Relaxed surfaces of Zr3GaC2 (P63/mmc)

Miller indices refer to the conventional cell with roughly a = 3.3 Å, c = 19.6 Å. A slab's termination, or an adsorbate's site, needn't be the most stable one. Unless it was free, the lattice is the bulk crystal's, which may come from another functional.

A (0001) slab (4 C, 2 Ga and 6 Zr atoms), relaxed in RPBE with the first 7 atoms held:
12
Lattice="3.3626 0 0 -1.6813 2.9121 0 0 0 32.402" pbc="T T F"
C 1.681 0.971 11.524
Zr 0 1.941 12.704
Ga 0 0 15.035
Zr 0 1.941 17.367
C 1.681 0.971 18.547
Zr 0 0 19.969
C 0 1.941 21.39
Zr 1.681 0.971 7.54
C 0 1.941 8.663
Zr 0 0 10.115
Zr 1.681 0.971 22.581
Ga 0 0 24.846

A (0001) slab with H added as an adsorbate (12 C, 6 Ga, 1 H and 18 Zr atoms), relaxed in RPBE with the first 27 atoms held:
37
Lattice="0 5.8242 0 -5.0439 2.9121 0 0 0 32.402" pbc="T T F"
Ga 0 0 6.306
Ga -1.681 2.912 6.306
Ga -3.363 5.824 6.306
Zr -1.681 0.971 8.571
Zr -3.363 3.883 8.571
Zr 0 3.883 8.571
C -3.363 1.941 9.762
C 0 1.941 9.762
C -1.681 4.854 9.762
Zr 0 0 11.183
Zr -1.681 2.912 11.183
Zr -3.363 5.824 11.183
C -1.681 0.971 12.605
C -3.363 3.883 12.605
C 0 3.883 12.605
Zr -3.363 1.941 13.785
Zr 0 1.941 13.785
Zr -1.681 4.854 13.785
Ga 0 0 16.117
Ga -1.681 2.912 16.117
Ga -3.363 5.824 16.117
Zr -3.363 1.941 18.448
Zr 0 1.941 18.448
Zr -1.681 4.854 18.448
C -1.681 0.971 19.628
C -3.363 3.883 19.628
C 0 3.883 19.628
Zr 0 0 21.031
Zr -1.681 2.912 21.048
Zr -3.363 5.824 21.048
C -3.374 1.948 22.482
C 0 1.929 22.482
C -1.67 4.86 22.482
Zr -1.647 0.951 23.621
Zr -3.397 3.863 23.621
Zr 0 3.922 23.621
H 0 0 24.682

A (0001) slab with H added as an adsorbate (12 C, 6 Ga, 1 H and 18 Zr atoms), relaxed in RPBE with the first 27 atoms held:
37
Lattice="0 5.8242 0 -5.0439 2.9121 0 0 0 32.402" pbc="T T F"
Ga 0 0 6.306
Ga -1.681 2.912 6.306
Ga -3.363 5.824 6.306
Zr -1.681 0.971 8.571
Zr -3.363 3.883 8.571
Zr 0 3.883 8.571
C -3.363 1.941 9.762
C 0 1.941 9.762
C -1.681 4.854 9.762
Zr 0 0 11.183
Zr -1.681 2.912 11.183
Zr -3.363 5.824 11.183
C -1.681 0.971 12.605
C -3.363 3.883 12.605
C 0 3.883 12.605
Zr -3.363 1.941 13.785
Zr 0 1.941 13.785
Zr -1.681 4.854 13.785
Ga 0 0 16.117
Ga -1.681 2.912 16.117
Ga -3.363 5.824 16.117
Zr -3.363 1.941 18.448
Zr 0 1.941 18.448
Zr -1.681 4.854 18.448
C -1.681 0.971 19.628
C -3.363 3.883 19.628
C 0 3.883 19.628
Zr -1.689 2.917 21.045
Zr -3.355 5.829 21.045
Zr 0 5.816 21.045
C 0 1.942 22.377
C -3.362 1.941 22.53
C -1.682 4.853 22.53
Zr -1.617 1.007 23.638
Zr 0 3.81 23.639
Zr -3.426 3.919 23.638
H 0 1.932 24.861
